Relaxed structures from a DFT study of these cases:
- the Mn-C pair (Mn on Cu's site and interstitial C) in Cu (Fm-3m); 108-site supercell
- Mn on Cu's site in Cu (Fm-3m); 108-site supercell
- interstitial C in Cu (Fm-3m); 108-site supercell

They can include metastable forms, forms that only their symmetry keeps from distorting, and reference structures, such as a clean host or a free molecule. Many lattices were held, and may come from another functional. Learned potentials proposed many of the starting structures, and made any amorphous part.

A supercell with Mn in place of Cu and interstitial C (1 C, 107 Cu and 1 Mn atoms, net moment 3.5 μB), relaxed in r2SCAN:
109
Lattice="0 0 10.7158 10.7158 0 0 0 10.7158 0" pbc="T T T"
Cu 1.786 0 1.783
Cu 5.221 0 1.805
C 7.144 0 1.76
Cu 9.067 0 1.805
Cu 0.03 1.812 1.788
Cu 3.542 1.812 1.788
Cu 7.144 1.923 1.805
Cu 1.786 3.586 1.786
Cu 5.332 3.602 1.788
Cu 8.956 3.602 1.788
Cu 0.014 5.358 1.786
Cu 3.558 5.358 1.786
Cu 7.144 5.358 1.783
Cu 1.786 7.13 1.786
Cu 5.332 7.114 1.788
Cu 8.956 7.114 1.788
Cu 7.144 8.793 1.805
Cu 0.03 8.904 1.788
Cu 3.542 8.904 1.788
Cu 0.03 0 3.597
Cu 3.542 0 3.597
Cu 1.786 1.8 3.586
Cu 5.332 1.812 3.598
Cu 8.956 1.812 3.598
Cu 0.01 3.582 3.578
Cu 3.562 3.582 3.578
Cu 7.144 3.602 3.597
Cu 1.786 5.358 3.578
Cu 5.344 5.358 3.586
Cu 8.944 5.358 3.586
Cu 0.01 7.134 3.578
Cu 3.562 7.134 3.578
Cu 7.144 7.113 3.597
Cu 1.786 8.916 3.586
Cu 5.332 8.904 3.598
Cu 8.956 8.904 3.598
Cu 7.144 0 3.681
Cu 1.786 0 5.367
Cu 5.34 0 5.38
Cu 8.948 0 5.38
Cu 0.009 1.794 5.366
Cu 3.563 1.794 5.366
Cu 7.144 1.804 5.38
Cu 1.786 3.58 5.362
Cu 5.35 3.581 5.366
Cu 8.938 3.581 5.366
Cu 0.008 5.358 5.362
Cu 3.564 5.358 5.362
Cu 7.144 5.358 5.367
Cu 1.786 7.136 5.362
Cu 5.35 7.135 5.366
Cu 8.938 7.135 5.366
Cu 0.009 8.922 5.366
Cu 3.563 8.922 5.366
Cu 7.144 8.912 5.38
Cu 0.019 0 7.134
Cu 3.553 0 7.134
Cu 1.786 1.795 7.139
Cu 5.344 1.8 7.142
Cu 8.944 1.8 7.142
Cu 0.008 3.58 7.14
Cu 3.564 3.58 7.14
Cu 7.144 3.591 7.134
Cu 1.786 5.358 7.138
Cu 5.348 5.358 7.139
Cu 8.939 5.358 7.139
Cu 0.008 7.136 7.14
Cu 3.564 7.136 7.14
Cu 7.144 7.125 7.134
Cu 1.786 8.92 7.139
Cu 5.344 8.916 7.142
Cu 8.944 8.916 7.142
Cu 7.144 0 7.153
Cu 1.786 0 8.918
Cu 5.317 0 8.895
Cu 8.971 0 8.895
Cu 0.016 1.797 8.916
Cu 3.556 1.797 8.916
Cu 7.144 1.827 8.895
Cu 1.786 3.581 8.918
Cu 5.347 3.588 8.916
Cu 8.941 3.588 8.916
Cu 0.009 5.358 8.918
Cu 3.563 5.358 8.918
Cu 7.144 5.358 8.918
Cu 1.786 7.135 8.918
Cu 5.347 7.128 8.916
Cu 8.941 7.128 8.916
Cu 0.016 8.919 8.916
Cu 3.556 8.919 8.916
Cu 7.144 8.889 8.895
Mn 7.144 0 10.612
Cu 0.02 0 10.696
Cu 3.552 0 10.696
Cu 1.786 1.797 10.703
Cu 5.32 1.824 10.69
Cu 8.968 1.824 10.69
Cu 0.016 3.588 10.708
Cu 3.556 3.588 10.708
Cu 7.144 3.592 10.696
Cu 1.786 5.358 10.704
Cu 5.347 5.358 10.703
Cu 8.941 5.358 10.703
Cu 0.016 7.128 10.708
Cu 3.556 7.128 10.708
Cu 7.144 7.124 10.696
Cu 1.786 8.919 10.703
Cu 5.32 8.892 10.69
Cu 8.968 8.892 10.69

A supercell with Mn in place of Cu and interstitial C (1 C, 107 Cu and 1 Mn atoms, net moment 4.5 μB), relaxed in r2SCAN:
109
Lattice="0 0 10.7158 10.7158 0 0 0 10.7158 0" pbc="T T T"
Cu 1.809 0.02 1.786
Cu 5.313 0.018 1.81
Cu 8.966 0.137 1.822
Cu 0.032 1.823 1.791
Cu 3.566 1.802 1.79
Cu 7.126 1.831 1.81
Cu 1.798 3.578 1.788
Cu 5.342 3.578 1.79
Cu 8.935 3.581 1.791
Cu 0.022 5.336 1.788
Cu 3.566 5.346 1.788
Cu 7.123 5.335 1.786
Cu 8.933 7.03 1.789
Cu 1.808 7.122 1.788
Cu 5.32 7.111 1.791
Cu 0.113 8.927 1.789
Cu 3.563 8.925 1.791
Cu 7.007 8.894 1.822
C 8.912 8.948 1.768
Cu 0.031 0.024 3.603
Cu 3.561 0.014 3.595
Cu 7.121 0.023 3.592
Cu 1.795 1.799 3.582
Cu 5.344 1.799 3.585
Cu 8.935 1.823 3.604
Cu 0.016 3.578 3.588
Cu 3.569 3.575 3.582
Cu 7.13 3.583 3.595
Cu 5.345 5.349 3.582
Cu 8.932 5.336 3.593
Cu 1.794 5.35 3.58
Cu 0.023 7.12 3.595
Cu 3.566 7.128 3.588
Cu 7.12 7.112 3.603
Cu 1.808 8.928 3.593
Cu 5.32 8.925 3.604
Cu 8.933 8.927 3.685
Cu 1.794 0.007 5.366
Cu 5.349 0.007 5.367
Cu 8.929 0.02 5.381
Cu 0.01 1.799 5.367
Cu 3.569 1.796 5.366
Cu 7.137 1.795 5.367
Cu 1.793 3.575 5.365
Cu 5.348 3.575 5.366
Cu 8.932 3.578 5.37
Cu 0.008 5.35 5.366
Cu 3.569 5.351 5.365
Cu 7.136 5.35 5.366
Cu 1.794 7.136 5.366
Cu 5.345 7.134 5.367
Cu 8.932 7.122 5.38
Cu 0.022 8.928 5.38
Cu 3.566 8.928 5.37
Cu 7.123 8.93 5.381
Cu 0.023 0.014 7.133
Cu 3.563 0.008 7.135
Cu 7.132 0.012 7.148
Cu 1.794 1.796 7.141
Cu 5.347 1.797 7.14
Cu 8.934 1.802 7.138
Cu 0.01 3.575 7.141
Cu 3.569 3.574 7.141
Cu 7.136 3.581 7.135
Cu 8.932 5.346 7.138
Cu 1.793 5.351 7.141
Cu 5.348 5.35 7.141
Cu 0.016 7.128 7.138
Cu 3.569 7.133 7.141
Cu 7.13 7.121 7.133
Cu 1.798 8.928 7.138
Cu 5.342 8.926 7.138
Cu 8.935 8.925 7.135
Cu 1.795 0.007 8.921
Cu 5.33 0.004 8.902
Cu 8.954 0.018 8.884
Cu 0.013 1.799 8.916
Cu 3.568 1.797 8.919
Cu 7.14 1.814 8.902
Cu 1.794 3.575 8.92
Cu 5.347 3.576 8.919
Cu 8.934 3.578 8.914
Cu 0.01 5.349 8.917
Cu 7.137 5.348 8.921
Cu 3.569 5.35 8.92
Cu 1.795 7.134 8.917
Cu 5.344 7.131 8.916
Cu 8.935 7.111 8.892
Cu 0.032 8.925 8.892
Cu 3.566 8.926 8.914
Cu 7.126 8.905 8.884
Cu 8.966 8.894 10.579
Cu 0.02 0.023 10.693
Cu 3.576 0.012 10.704
Mn 7.132 0.012 10.704
Cu 1.795 1.795 10.708
Cu 5.33 1.814 10.712
Cu 8.954 1.831 10.697
Cu 0.023 3.583 10.702
Cu 3.563 3.581 10.708
Cu 7.132 3.568 10.704
Cu 5.349 5.348 10.708
Cu 8.929 5.335 10.695
Cu 1.794 5.35 10.708
Cu 0.031 7.112 10.692
Cu 3.561 7.121 10.702
Cu 7.121 7.124 10.693
Cu 1.809 8.93 10.695
Cu 5.313 8.905 10.697

A supercell with Mn in place of Cu and interstitial C (1 C, 107 Cu and 1 Mn atoms, net moment 4.5 μB), relaxed in r2SCAN:
109
Lattice="0 0 10.7158 10.7158 0 0 0 10.7158 0" pbc="T T T"
Mn 7.162 0 0.021
Cu 10.682 0 0.027
Cu 1.763 1.808 0.022
Cu 5.358 1.83 0.023
Cu 8.95 1.821 0.015
Cu 0.001 3.591 0.008
Cu 3.564 3.604 0.021
Cu 7.152 3.577 0.006
Cu 1.774 5.358 0.014
Cu 5.371 5.358 0.013
Cu 8.929 5.358 0.008
Cu 0.001 7.125 0.008
Cu 3.564 7.111 0.021
Cu 7.152 7.139 0.006
Cu 1.763 8.908 0.022
Cu 5.358 8.886 0.023
Cu 8.95 8.895 0.015
Cu 3.58 0 0.116
Cu 1.767 0 1.811
Cu 5.355 0 1.836
Cu 8.95 0 1.823
Cu 3.567 1.809 1.815
Cu 7.15 1.815 1.816
Cu 10.714 1.798 1.801
Cu 1.781 3.583 1.797
Cu 5.36 3.588 1.8
Cu 8.934 3.586 1.798
Cu 3.569 5.358 1.8
Cu 7.151 5.358 1.792
Cu 10.712 5.358 1.796
Cu 1.781 7.133 1.797
Cu 5.36 7.128 1.8
Cu 8.934 7.13 1.798
Cu 3.567 8.906 1.815
Cu 7.15 8.901 1.816
Cu 10.714 8.918 1.801
Cu 0.001 0 3.582
Cu 3.563 0 3.585
Cu 7.154 0 3.569
Cu 1.775 1.802 3.576
Cu 5.366 1.805 3.581
Cu 8.935 1.8 3.577
Cu 3.569 3.585 3.575
Cu 7.151 3.59 3.581
Cu 10.713 3.582 3.575
Cu 1.778 5.358 3.575
Cu 5.363 5.358 3.575
Cu 8.934 5.358 3.575
Cu 3.569 7.131 3.575
Cu 7.151 7.126 3.581
Cu 10.713 7.134 3.575
Cu 1.775 8.914 3.576
Cu 5.366 8.91 3.581
Cu 8.935 8.916 3.577
Cu 1.768 0 5.338
Cu 5.381 0 5.332
Cu 8.931 0 5.342
Cu 3.569 1.81 5.335
Cu 7.155 1.795 5.347
Cu 10.711 1.796 5.349
Cu 5.363 3.586 5.349
Cu 3.57 5.358 5.348
Cu 5.363 7.13 5.349
Cu 3.569 8.906 5.335
Cu 7.155 8.921 5.347
Cu 10.711 8.92 5.349
Cu 1.78 3.582 5.352
Cu 8.934 3.583 5.351
Cu 7.153 5.358 5.352
Cu 10.712 5.358 5.352
Cu 1.78 7.134 5.352
Cu 8.934 7.133 5.351
Cu 3.575 0 7.019
Cu 7.174 0 7.119
Cu 10.696 0 7.11
Cu 1.763 1.808 7.122
Cu 5.379 1.817 7.11
Cu 8.935 1.804 7.123
Cu 3.57 3.598 7.122
Cu 7.154 3.589 7.129
Cu 10.71 3.584 7.136
Cu 1.774 5.358 7.13
Cu 5.37 5.358 7.129
Cu 8.933 5.358 7.134
Cu 3.57 7.118 7.122
Cu 7.154 7.127 7.129
Cu 10.71 7.132 7.136
Cu 1.763 8.907 7.122
Cu 5.379 8.899 7.11
Cu 8.935 8.912 7.123
Cu 1.645 0 8.933
C 3.542 0 8.925
Cu 5.451 0 8.88
Cu 8.957 0 8.908
Cu 7.167 1.82 8.908
Cu 10.692 1.816 8.926
Cu 3.57 1.908 8.928
Cu 1.765 3.599 8.928
Cu 5.375 3.602 8.925
Cu 8.931 3.589 8.926
Cu 3.57 5.358 8.927
Cu 7.154 5.358 8.93
Cu 10.706 5.358 8.929
Cu 1.765 7.117 8.928
Cu 5.375 7.114 8.925
Cu 8.931 7.127 8.926
Cu 3.57 8.808 8.928
Cu 7.167 8.895 8.908
Cu 10.692 8.9 8.926
